Relaxed structures from a DFT study of these cases:
- (cyclopentadienyl)tris(dimethylamido)hafnium adsorbed on a full inhibitor layer of acetylacetone (enol) (bound by Hacac → C5H7O2* + ½ H2; 2.7 per nm²) on bare Cu(111)
- the reaction HfCp(NMe2)3 → C11H22HfN3* + H* (by C-H scission; HfCp(NMe2)3 = (cyclopentadienyl)tris(dimethylamido)hafnium) at a full inhibitor layer of acetylacetone (enol) (bound by Hacac → C5H7O2* + ½ H2; 2.7 per nm²) on bare Cu(111)
- the reaction [C5H7O2]* + HfCp(NMe2)3 → NMe2* + [C5H7O2]Hf(C5H5)(NMe2)2* (HfCp(NMe2)3 = (cyclopentadienyl)tris(dimethylamido)hafnium) at a full inhibitor layer of acetylacetone (enol) (bound by Hacac → C5H7O2* + ½ H2; 2.7 per nm²) on bare Cu(111)
- the reaction HfCp(NMe2)3 → Hf(C5H5)(NMe2)2* + NMe2* (HfCp(NMe2)3 = (cyclopentadienyl)tris(dimethylamido)hafnium) at a full inhibitor layer of acetylacetone (enol) (bound by Hacac → C5H7O2* + ½ H2; 2.7 per nm²) on bare Cu(111)
- (cyclopentadienyl)tris(dimethylamido)hafnium adsorbed on a full inhibitor layer of acetylacetone (enol) (bound by Hacac → C5H7O2* + ½ H2; 2.7 per nm²), less one molecule per cell, on bare Cu(111)
- the reaction [C5H7O2]* + HfCp(NMe2)3 → NMe2* + [C5H7O2]Hf(C5H5)(NMe2)2* (HfCp(NMe2)3 = (cyclopentadienyl)tris(dimethylamido)hafnium) at a full inhibitor layer of acetylacetone (enol) (bound by Hacac → C5H7O2* + ½ H2; 2.7 per nm²), less one molecule per cell, on bare Cu(111)
- the reaction HfCp(NMe2)3 → Hf(C5H5)(NMe2)2* + NMe2* (HfCp(NMe2)3 = (cyclopentadienyl)tris(dimethylamido)hafnium) at a full inhibitor layer of acetylacetone (enol) (bound by Hacac → C5H7O2* + ½ H2; 2.7 per nm²), less one molecule per cell, on bare Cu(111)

They can include metastable forms and reference structures, such as a clean host or a free molecule. Learned potentials proposed many of the starting structures, and made any amorphous part.

A slab (C31Cu108H51HfN3O8), relaxed in r2SCAN+rVV10 with the first 54 atoms held:
202
Lattice="13.0813 0 0 -6.5407 11.3288 0 0 0 30" pbc="T T F"
Cu 2.907 0 6
Cu 7.267 0 6
Cu 11.628 0 6
Cu 0.727 1.259 6
Cu 5.087 1.259 6
Cu 9.448 1.259 6
Cu -1.454 2.518 6
Cu 2.907 2.518 6
Cu 7.267 2.518 6
Cu 0.727 3.776 6
Cu 5.087 3.776 6
Cu 9.448 3.776 6
Cu -1.454 5.035 6
Cu 2.907 5.035 6
Cu 7.267 5.035 6
Cu -3.634 6.294 6
Cu 0.727 6.294 6
Cu 5.087 6.294 6
Cu -1.454 7.553 6
Cu 2.907 7.553 6
Cu 7.267 7.553 6
Cu -3.634 8.811 6
Cu 0.727 8.811 6
Cu 5.087 8.811 6
Cu -5.814 10.07 6
Cu -1.453 10.07 6
Cu 2.907 10.07 6
Cu 1.454 0 8.056
Cu 5.814 0 8.056
Cu 10.174 0 8.056
Cu -0.727 1.259 8.056
Cu 3.634 1.259 8.056
Cu 7.994 1.259 8.056
Cu 1.454 2.518 8.056
Cu 5.814 2.518 8.056
Cu 10.174 2.518 8.056
Cu -0.727 3.776 8.056
Cu 3.634 3.776 8.056
Cu 7.994 3.776 8.056
Cu -2.907 5.035 8.056
Cu 1.454 5.035 8.056
Cu 5.814 5.035 8.056
Cu -0.727 6.294 8.056
Cu 3.634 6.294 8.056
Cu 7.994 6.294 8.056
Cu -2.907 7.553 8.056
Cu 1.454 7.553 8.056
Cu 5.814 7.553 8.056
Cu -5.087 8.811 8.056
Cu -0.727 8.811 8.056
Cu 3.634 8.811 8.056
Cu -2.907 10.07 8.056
Cu 1.454 10.07 8.056
Cu 5.814 10.07 8.056
Cu 2.17 1.228 10.126
Cu 6.544 1.247 10.094
Cu 10.897 1.232 10.133
Cu -0.008 2.5 10.081
Cu 4.356 2.504 10.069
Cu 8.711 2.511 10.131
Cu 2.16 3.757 10.091
Cu 6.539 3.755 10.093
Cu 10.872 3.752 10.11
Cu 0.002 5.017 10.102
Cu 4.355 5.025 10.069
Cu 8.72 5.005 10.101
Cu -2.177 6.303 10.096
Cu 2.168 6.29 10.099
Cu 6.543 6.299 10.094
Cu -0.014 7.538 10.121
Cu 4.339 7.536 10.097
Cu 8.708 7.552 10.093
Cu -2.179 8.782 10.129
Cu 2.168 8.787 10.089
Cu 6.545 8.805 10.092
Cu -4.356 10.065 10.117
Cu 0.008 10.064 10.111
Cu 4.373 10.074 10.1
Cu -2.207 11.313 10.107
Cu 2.169 11.327 10.088
Cu 6.532 11.316 10.134
Cu 0.751 1.237 12.127
Cu 9.478 1.227 12.126
Cu 5.064 1.259 12.092
Cu 2.937 2.519 12.086
Cu 11.594 2.515 12.101
Cu 7.198 2.563 12.148
Cu 0.749 3.779 12.145
Cu 5.07 3.768 12.105
Cu -1.474 5.033 12.064
Cu 2.926 4.999 12.092
Cu 7.233 5.029 12.099
Cu 0.705 6.22 12.13
Cu 5.073 6.26 12.122
Cu 9.435 6.264 12.067
Cu -3.581 8.788 12.121
Cu 0.711 8.84 12.127
Cu 5.063 8.768 12.087
Cu 2.916 10.044 12.063
Cu -1.45 10.074 12.11
Cu 7.234 10.074 12.112
Cu 9.428 3.773 12.245
Cu 2.953 7.526 12.158
Cu 7.227 7.48 12.151
Cu -3.619 11.315 12.245
Cu 0.693 11.293 12.151
Cu 5.071 11.298 12.249
Cu -1.452 7.531 12.254
O 7.995 1.273 13.636
O 7.976 8.79 13.61
O -0.033 2.544 13.676
O 1.474 7.493 13.656
O 2.576 0.062 14.231
O 5.512 11.206 14.233
O 9.277 3.846 14.273
O -1.423 7.463 14.289
H 3.048 4.706 14.614
H 3.499 3.01 14.74
H -1.277 4.687 14.806
H 5.456 5.144 14.752
C 8.059 1.152 14.93
C -0.446 2.75 14.888
H 7.981 6.563 14.893
C 1.542 7.663 14.94
H 3.465 8.566 14.906
C 7.984 8.686 14.905
H 0.463 4.68 15.008
H 1.502 10.365 14.994
H 5.838 3.452 15.061
H 6.416 7.289 15.193
H -0.076 11.093 15.157
C 3.232 3.893 15.345
C -0.454 4.179 15.328
C 11.964 0.381 15.382
C 9.089 3.394 15.426
H 3.475 6.873 15.375
C 7.483 7.381 15.428
C -0.936 7.622 15.433
C -4.18 10.972 15.394
C 2.923 7.813 15.493
C 0.971 11.199 15.465
C 5.54 4.391 15.555
C -0.887 1.738 15.725
C 8.573 2.116 15.77
C 0.441 7.722 15.773
C -4.683 9.694 15.752
H 2.297 3.675 15.857
H 6.344 4.697 16.229
H 9.87 5.222 16.225
H 3.555 1.168 16.316
N 4.283 4.237 16.273
H -2.905 7.488 16.267
H 5.328 9.777 16.284
H -0.595 4.293 16.403
C 2.638 0.613 16.515
H 1.817 1.337 16.528
H 7.625 7.264 16.502
H 2.915 8.097 16.545
H 3.876 10.764 16.494
C 4.972 10.786 16.488
H 1.048 11.12 16.549
C 9.412 4.305 16.588
C -1.898 7.73 16.593
H -1.124 2.022 16.743
H 8.535 1.896 16.83
H 0.649 7.878 16.825
H -4.755 9.486 16.813
H -1.898 8.757 16.972
H 5.751 1.956 17.119
H 8.496 4.55 17.134
H 1.526 5.623 17.106
H 10.081 3.811 17.296
H -1.595 7.078 17.417
H 2.692 0.132 17.491
H 5.311 11.113 17.471
H 4.616 7.585 17.869
H 1.483 3.07 17.953
C 1.866 5.265 18.067
H 6.318 7.937 18.137
C 5.813 1.757 18.19
Hf 4.311 4.525 18.291
H 5.253 0.832 18.403
H 6.867 1.554 18.435
C 1.847 3.921 18.511
C 5.449 7.401 18.549
N 5.719 5.984 18.68
H 7.804 6.276 18.883
N 5.315 2.88 18.953
C 2.434 6.052 19.091
H 2.594 7.12 19.061
C 6.963 5.78 19.395
H 7.195 4.717 19.47
H 5.213 7.877 19.516
C 2.399 3.88 19.812
C 2.768 5.197 20.17
C 5.49 2.658 20.373
H 2.53 2.995 20.417
H 6.929 6.197 20.415
H 6.55 2.508 20.627
H 4.943 1.768 20.723
H 5.139 3.515 20.954
H 3.228 5.501 21.099

A slab (C31Cu108H51HfN3O8), relaxed in r2SCAN+rVV10 with the first 54 atoms held:
202
Lattice="13.0813 0 0 -6.5407 11.3288 0 0 0 30" pbc="T T F"
Cu 2.907 0 6
Cu 7.267 0 6
Cu 11.628 0 6
Cu 0.727 1.259 6
Cu 5.087 1.259 6
Cu 9.448 1.259 6
Cu -1.454 2.518 6
Cu 2.907 2.518 6
Cu 7.267 2.518 6
Cu 0.727 3.776 6
Cu 5.087 3.776 6
Cu 9.448 3.776 6
Cu -1.454 5.035 6
Cu 2.907 5.035 6
Cu 7.267 5.035 6
Cu -3.634 6.294 6
Cu 0.727 6.294 6
Cu 5.087 6.294 6
Cu -1.454 7.553 6
Cu 2.907 7.553 6
Cu 7.267 7.553 6
Cu -3.634 8.811 6
Cu 0.727 8.811 6
Cu 5.087 8.811 6
Cu -5.814 10.07 6
Cu -1.453 10.07 6
Cu 2.907 10.07 6
Cu 1.454 0 8.056
Cu 5.814 0 8.056
Cu 10.174 0 8.056
Cu -0.727 1.259 8.056
Cu 3.634 1.259 8.056
Cu 7.994 1.259 8.056
Cu 1.454 2.518 8.056
Cu 5.814 2.518 8.056
Cu 10.174 2.518 8.056
Cu -0.727 3.776 8.056
Cu 3.634 3.776 8.056
Cu 7.994 3.776 8.056
Cu -2.907 5.035 8.056
Cu 1.454 5.035 8.056
Cu 5.814 5.035 8.056
Cu -0.727 6.294 8.056
Cu 3.634 6.294 8.056
Cu 7.994 6.294 8.056
Cu -2.907 7.553 8.056
Cu 1.454 7.553 8.056
Cu 5.814 7.553 8.056
Cu -5.087 8.811 8.056
Cu -0.727 8.811 8.056
Cu 3.634 8.811 8.056
Cu -2.907 10.07 8.056
Cu 1.454 10.07 8.056
Cu 5.814 10.07 8.056
Cu 8.709 0.001 10.124
Cu 6.537 1.226 10.096
Cu 10.874 1.228 10.118
Cu 0.004 2.495 10.098
Cu 4.35 2.504 10.073
Cu 8.715 2.499 10.116
Cu 2.162 3.758 10.095
Cu 6.532 3.769 10.07
Cu 10.876 3.764 10.075
Cu 0.005 5.012 10.116
Cu 4.357 5.019 10.076
Cu 8.716 5.006 10.099
Cu -2.181 6.303 10.099
Cu 2.165 6.286 10.105
Cu 6.542 6.299 10.102
Cu -0.019 7.533 10.114
Cu 4.334 7.527 10.097
Cu 8.71 7.55 10.102
Cu -2.185 8.783 10.124
Cu 2.167 8.786 10.09
Cu 6.544 8.8 10.087
Cu -4.356 10.067 10.115
Cu 0.008 10.059 10.108
Cu 4.37 10.066 10.087
Cu -2.215 11.319 10.106
Cu 6.536 11.324 10.13
Cu 2.153 1.23 10.162
Cu 11.602 2.533 12.024
Cu 5.08 1.266 12.104
Cu 2.948 2.518 12.094
Cu 7.201 2.532 12.075
Cu 5.083 3.763 12.123
Cu -1.484 5.015 12.078
Cu 2.939 5.007 12.094
Cu 7.242 5.012 12.116
Cu 0.702 6.225 12.132
Cu 9.423 6.246 12.094
Cu 5.082 6.257 12.129
Cu -3.586 8.786 12.131
Cu 0.704 8.831 12.107
Cu 5.061 8.761 12.082
Cu 2.93 10.032 12.066
Cu -1.46 10.076 12.087
Cu 7.239 10.055 12.087
Cu 9.406 1.231 12.207
Cu 0.704 1.265 12.226
Cu 0.735 3.781 12.178
Cu 9.426 3.786 12.19
Cu -1.462 7.53 12.223
Cu 2.947 7.521 12.174
Cu 7.235 7.481 12.168
Cu -3.633 11.326 12.245
Cu 0.689 11.315 12.19
Cu 5.042 11.274 12.17
O -5.111 8.864 13.636
O 1.421 7.565 13.671
O 12.581 0.461 13.901
O 9.447 2.466 13.906
O 0.722 2.931 14.005
O 7.968 0.02 14.081
O -1.45 7.488 14.222
O 2.835 0.016 14.252
H -1.121 4.945 14.736
H 5.874 7.836 14.732
H 2.947 4.953 14.768
H 5.417 5.41 14.822
H 3.377 8.721 14.794
H 5.291 0.438 14.884
H 8.691 4.812 14.912
C 1.456 7.854 14.936
C 7.651 8.967 14.895
C 7.39 0.635 15.033
C 12.072 0.837 15.018
C 8.8 2.696 14.992
C -0.081 3.127 14.972
H 3.473 3.295 15.014
H 3.673 11.154 15.032
H 0.552 5.158 15.201
H 5.768 3.742 15.278
H 7.263 6.924 15.268
C -0.329 4.544 15.385
C -1.021 7.715 15.38
C 6.754 7.885 15.388
C -4.2 11.103 15.38
C 6.096 0.073 15.538
C 2.822 8.09 15.495
H -0.435 10.315 15.459
C 7.865 1.842 15.577
C -0.787 2.088 15.598
C 9.039 4.041 15.612
C 3.186 4.21 15.555
H 3.364 7.138 15.566
H 10.112 4.196 15.739
C 5.491 4.726 15.686
C 0.334 7.924 15.746
C -5.001 9.982 15.724
H 5.021 10.218 15.686
C 4.572 11.213 15.658
H 2.276 3.995 16.112
H 3.507 1.336 16.268
H 6.312 5.075 16.32
H -2.695 8.653 16.301
H -0.655 4.638 16.423
N 4.243 4.662 16.426
H -2.714 6.904 16.385
H 6.436 8.004 16.422
C 2.592 0.784 16.471
H 1.76 1.497 16.465
H 7.354 2.219 16.452
H 11.729 2.327 16.49
C -2.061 7.776 16.469
H 2.8 8.558 16.479
H 5.875 0.383 16.56
H 8.531 4.159 16.569
H 10.823 0.193 16.662
H 0.514 8.156 16.788
H -5.344 9.936 16.751
H 1.441 5.906 17.21
H 2.635 0.323 17.458
H 5.162 2.302 17.55
H -1.633 7.823 17.469
H 7.72 7.01 17.957
C 1.865 5.75 18.189
Hf 4.357 5.223 18.386
H 6.095 8.799 18.424
H 1.696 3.546 18.478
H 7.328 5.351 18.455
H 6.517 1.907 18.631
C 5.491 2.307 18.589
C 7.167 6.404 18.692
N 5.747 6.725 18.705
H 2.457 7.807 18.783
C 1.997 4.512 18.86
C 2.413 6.754 19.016
N 5.428 3.647 19.12
C 5.58 8.105 19.109
H 4.53 8.393 19.131
H 4.855 1.602 19.151
H 7.626 6.599 19.674
C 2.621 4.753 20.109
H 6.004 8.287 20.11
C 2.884 6.14 20.203
H 6.988 3.398 20.522
C 5.933 3.705 20.475
H 2.868 4.008 20.849
H 5.872 4.724 20.87
H 3.367 6.642 21.029
H 5.373 3.045 21.157

A slab (C20Cu108H28O8), relaxed in r2SCAN+rVV10 with the first 54 atoms held:
164
Lattice="13.0813 0 0 -6.5407 11.3288 0 0 0 25" pbc="T T F"
Cu 2.907 0 6
Cu 7.267 0 6
Cu 11.628 0 6
Cu 0.727 1.259 6
Cu 5.087 1.259 6
Cu 9.448 1.259 6
Cu -1.454 2.518 6
Cu 2.907 2.518 6
Cu 7.267 2.518 6
Cu 0.727 3.776 6
Cu 5.087 3.776 6
Cu 9.448 3.776 6
Cu -1.454 5.035 6
Cu 2.907 5.035 6
Cu 7.267 5.035 6
Cu -3.634 6.294 6
Cu 0.727 6.294 6
Cu 5.087 6.294 6
Cu -1.454 7.553 6
Cu 2.907 7.553 6
Cu 7.267 7.553 6
Cu -3.634 8.811 6
Cu 0.727 8.811 6
Cu 5.087 8.811 6
Cu -5.814 10.07 6
Cu -1.453 10.07 6
Cu 2.907 10.07 6
Cu 1.454 0 8.056
Cu 5.814 0 8.056
Cu 10.174 0 8.056
Cu -0.727 1.259 8.056
Cu 3.634 1.259 8.056
Cu 7.994 1.259 8.056
Cu 1.454 2.518 8.056
Cu 5.814 2.518 8.056
Cu 10.174 2.518 8.056
Cu -0.727 3.776 8.056
Cu 3.634 3.776 8.056
Cu 7.994 3.776 8.056
Cu -2.907 5.035 8.056
Cu 1.454 5.035 8.056
Cu 5.814 5.035 8.056
Cu -0.727 6.294 8.056
Cu 3.634 6.294 8.056
Cu 7.994 6.294 8.056
Cu -2.907 7.553 8.056
Cu 1.454 7.553 8.056
Cu 5.814 7.553 8.056
Cu -5.087 8.811 8.056
Cu -0.727 8.811 8.056
Cu 3.634 8.811 8.056
Cu -2.907 10.07 8.056
Cu 1.454 10.07 8.056
Cu 5.814 10.07 8.056
Cu 8.718 0 10.125
Cu 6.539 1.235 10.093
Cu -0.023 2.49 10.129
Cu 4.339 2.505 10.103
Cu 8.72 2.484 10.104
Cu 2.165 3.747 10.09
Cu 6.53 3.767 10.067
Cu 10.894 3.757 10.081
Cu 0.002 5.02 10.108
Cu 4.359 5.016 10.072
Cu 8.707 5.028 10.06
Cu -2.18 6.304 10.1
Cu 2.165 6.284 10.097
Cu 6.539 6.295 10.104
Cu -0.016 7.541 10.121
Cu 4.333 7.523 10.094
Cu 8.709 7.555 10.097
Cu -2.177 8.788 10.127
Cu 2.165 8.781 10.089
Cu 6.544 8.797 10.087
Cu -4.354 10.07 10.111
Cu 0.018 10.069 10.117
Cu 4.369 10.064 10.08
Cu -2.204 11.32 10.103
Cu 6.545 11.319 10.123
Cu 2.163 1.241 10.16
Cu 10.888 1.24 10.154
Cu 5.1 1.268 12.11
Cu 7.228 2.545 12.081
Cu 0.7 3.795 12.137
Cu 5.093 3.767 12.137
Cu 9.383 3.807 12.064
Cu -1.479 5.031 12.091
Cu 2.939 5.01 12.078
Cu 7.242 5.009 12.129
Cu 0.707 6.219 12.134
Cu 5.079 6.246 12.133
Cu 9.425 6.243 12.079
Cu 5.062 8.74 12.082
Cu -3.576 8.776 12.119
Cu 0.709 8.851 12.128
Cu 2.929 10.012 12.061
Cu 7.256 10.021 12.093
Cu -1.43 10.075 12.099
Cu 5.049 11.229 12.148
Cu 7.24 -0.001 12.212
Cu 0.69 1.222 12.179
Cu 9.427 1.237 12.218
Cu 2.967 2.527 12.163
Cu 11.572 2.575 12.166
Cu -1.453 7.527 12.235
Cu 2.946 7.513 12.169
Cu 7.229 7.465 12.166
Cu -3.596 11.294 12.206
O 8.027 8.75 13.637
O 1.412 2.489 13.726
O 1.415 7.532 13.651
O 12.803 0.261 13.822
O 10.576 2.181 13.938
O 8.349 0.529 13.954
O -1.475 7.492 14.247
O -3.594 11.209 14.212
H -2.644 4.825 14.692
H 5.894 1.263 14.825
C 9.984 2.77 14.906
C 1.477 7.472 14.946
C 7.938 8.729 14.933
C 12.66 0.607 15.04
C 8.004 1.255 14.952
C 1.152 2.544 14.984
H 3.41 6.61 15.103
H 7.634 6.638 15.147
H 6.163 7.573 15.064
H 3.388 8.361 15.142
H 1.358 4.619 15.348
H 4.152 11.223 15.329
C 10.61 4.027 15.429
C -1.004 7.405 15.405
C -3.828 10.825 15.379
C 6.664 0.956 15.548
C 8.774 2.314 15.451
H 2.856 3.714 15.481
H -1.39 3.899 15.508
C 2.862 7.471 15.507
C 7.173 7.571 15.49
C 0.296 1.659 15.639
C 1.789 3.681 15.72
H 0.013 11.205 15.674
C 0.369 7.391 15.771
C -4.584 9.683 15.76
H 5.416 10.1 15.829
C 5.12 11.152 15.833
H 3.595 1.293 16.139
H -2.958 6.985 16.166
H 8.366 2.87 16.285
H 10.191 4.336 16.386
C 3.318 0.306 16.503
H 6.492 1.472 16.492
C -2.003 7.351 16.538
H 2.879 7.446 16.595
H 7.119 7.584 16.578
H 0.127 1.829 16.695
H 1.644 3.624 16.798
H 0.573 7.327 16.833
H -4.717 9.532 16.824
H 11.567 0.174 16.86
H -2.163 8.364 16.918
H -2.316 11.135 16.859
H 2.635 0.393 17.349
H -1.653 6.73 17.364

A slab (C31Cu108H51HfN3O8), relaxed in r2SCAN+rVV10 with the first 54 atoms held:
202
Lattice="13.0813 0 0 -6.5407 11.3288 0 0 0 30" pbc="T T F"
Cu 2.907 0 6
Cu 7.267 0 6
Cu 11.628 0 6
Cu 0.727 1.259 6
Cu 5.087 1.259 6
Cu 9.448 1.259 6
Cu -1.454 2.518 6
Cu 2.907 2.518 6
Cu 7.267 2.518 6
Cu 0.727 3.776 6
Cu 5.087 3.776 6
Cu 9.448 3.776 6
Cu -1.454 5.035 6
Cu 2.907 5.035 6
Cu 7.267 5.035 6
Cu -3.634 6.294 6
Cu 0.727 6.294 6
Cu 5.087 6.294 6
Cu -1.454 7.553 6
Cu 2.907 7.553 6
Cu 7.267 7.553 6
Cu -3.634 8.811 6
Cu 0.727 8.811 6
Cu 5.087 8.811 6
Cu -5.814 10.07 6
Cu -1.453 10.07 6
Cu 2.907 10.07 6
Cu 1.454 0 8.056
Cu 5.814 0 8.056
Cu 10.174 0 8.056
Cu -0.727 1.259 8.056
Cu 3.634 1.259 8.056
Cu 7.994 1.259 8.056
Cu 1.454 2.518 8.056
Cu 5.814 2.518 8.056
Cu 10.174 2.518 8.056
Cu -0.727 3.776 8.056
Cu 3.634 3.776 8.056
Cu 7.994 3.776 8.056
Cu -2.907 5.035 8.056
Cu 1.454 5.035 8.056
Cu 5.814 5.035 8.056
Cu -0.727 6.294 8.056
Cu 3.634 6.294 8.056
Cu 7.994 6.294 8.056
Cu -2.907 7.553 8.056
Cu 1.454 7.553 8.056
Cu 5.814 7.553 8.056
Cu -5.087 8.811 8.056
Cu -0.727 8.811 8.056
Cu 3.634 8.811 8.056
Cu -2.907 10.07 8.056
Cu 1.454 10.07 8.056
Cu 5.814 10.07 8.056
Cu 8.708 0 10.088
Cu 2.169 1.225 10.116
Cu 6.543 1.247 10.093
Cu 10.896 1.231 10.133
Cu -0.008 2.499 10.079
Cu 4.359 2.517 10.078
Cu 8.709 2.514 10.13
Cu 2.168 3.767 10.1
Cu 6.525 3.761 10.102
Cu 10.874 3.752 10.115
Cu -0.001 5.016 10.102
Cu 4.349 5.024 10.053
Cu 8.723 5.004 10.098
Cu -2.173 6.302 10.099
Cu 2.177 6.279 10.114
Cu 6.529 6.295 10.102
Cu -0.011 7.537 10.121
Cu 4.341 7.525 10.102
Cu 8.71 7.548 10.089
Cu -2.177 8.781 10.129
Cu 2.167 8.788 10.082
Cu 6.546 8.803 10.09
Cu -4.357 10.062 10.119
Cu 0.006 10.067 10.113
Cu 4.37 10.073 10.095
Cu -2.209 11.312 10.106
Cu 6.53 11.312 10.132
Cu 0.751 1.227 12.119
Cu 9.47 1.232 12.122
Cu 5.065 1.261 12.089
Cu 2.924 2.496 12.071
Cu 11.592 2.514 12.104
Cu 7.199 2.559 12.141
Cu 0.746 3.777 12.139
Cu -1.474 5.028 12.075
Cu 7.259 5.025 12.092
Cu 0.705 6.215 12.128
Cu 9.443 6.26 12.069
Cu 7.228 7.476 12.139
Cu 2.94 7.551 12.14
Cu -3.58 8.781 12.116
Cu 0.705 8.844 12.124
Cu 5.065 8.767 12.078
Cu 2.915 10.05 12.059
Cu -1.451 10.075 12.114
Cu 7.234 10.07 12.113
Cu 5.067 3.777 12.153
Cu 2.926 4.985 12.163
Cu 5.071 6.259 12.168
Cu 0.693 11.297 12.158
Cu 5.068 11.293 12.243
Cu 9.432 3.767 12.258
Cu -1.449 7.528 12.26
Cu -3.617 11.308 12.251
H 4.338 5.056 13.143
O 7.968 8.76 13.618
O 8.018 1.242 13.681
O -0.008 2.49 13.674
O 1.488 7.482 13.655
O 5.507 11.178 14.244
O 2.557 0.024 14.266
O 9.311 3.793 14.324
O -1.38 7.445 14.329
H 4.041 2.976 14.443
H 6.13 4.777 14.778
C 8.23 1.04 14.944
C -0.292 2.672 14.921
H -1.013 4.656 14.9
H 8.135 6.492 14.866
C 1.587 7.605 14.939
H 3.516 8.499 14.895
C 8.033 8.611 14.902
H 1.73 10.256 14.9
H 0.723 4.545 15.017
H 6.526 7.139 15.135
H 6.271 3.07 15.223
H 0.153 10.925 15.226
C 3.74 3.567 15.307
H 3.526 6.786 15.267
C 12.075 0.318 15.407
C -0.203 4.092 15.384
C 7.582 7.277 15.399
C -4.116 10.881 15.419
C 9.278 3.268 15.459
C -0.88 7.562 15.469
C 2.986 7.721 15.46
C 1.217 11.048 15.457
H 2.69 3.614 15.567
C 6.019 4.063 15.604
C -0.684 1.651 15.773
C 8.833 1.958 15.783
C 0.503 7.643 15.796
C -4.601 9.594 15.764
N 4.639 4.104 16.106
H 3.681 1.043 16.298
H 10.039 5.097 16.28
H -2.841 7.427 16.321
H 5.459 9.698 16.267
H 6.722 4.323 16.4
H -0.286 4.203 16.465
H 7.707 7.15 16.474
H 3.011 7.955 16.524
C 5.12 10.704 16.514
H 1.385 10.914 16.526
C 2.792 0.47 16.563
C 9.708 4.123 16.633
C -1.828 7.641 16.647
H 4.025 10.688 16.561
H 1.965 1.177 16.687
H 8.93 1.67 16.823
H -0.821 1.912 16.816
H -4.611 9.349 16.819
H 1.805 5.547 16.895
H 0.728 7.763 16.85
H -1.807 8.651 17.067
H 5.838 1.818 17.177
H 10.517 3.637 17.185
H 8.877 4.251 17.332
H -1.528 6.949 17.439
H 5.505 11 17.491
H -3.596 11.271 17.505
H 1.87 3.011 17.787
C 2.155 5.221 17.863
H 4.722 7.735 17.879
H 6.433 8.106 18.001
Hf 4.609 4.596 18.184
C 5.987 1.758 18.255
C 2.187 3.885 18.335
H 7.043 1.503 18.427
N 5.923 6.13 18.539
C 5.615 7.547 18.474
H 5.381 0.923 18.638
H 8.015 6.45 18.566
H 2.759 7.127 18.841
N 5.648 3.009 18.902
C 2.657 6.054 18.884
C 7.23 5.945 19.148
H 7.487 4.888 19.209
H 5.465 7.981 19.476
C 2.711 3.894 19.649
C 3.015 5.235 19.986
H 7.266 6.37 20.164
C 5.902 2.945 20.328
H 2.869 3.029 20.275
H 6.968 2.769 20.534
H 5.336 2.133 20.811
H 5.63 3.883 20.822
H 3.43 5.581 20.921
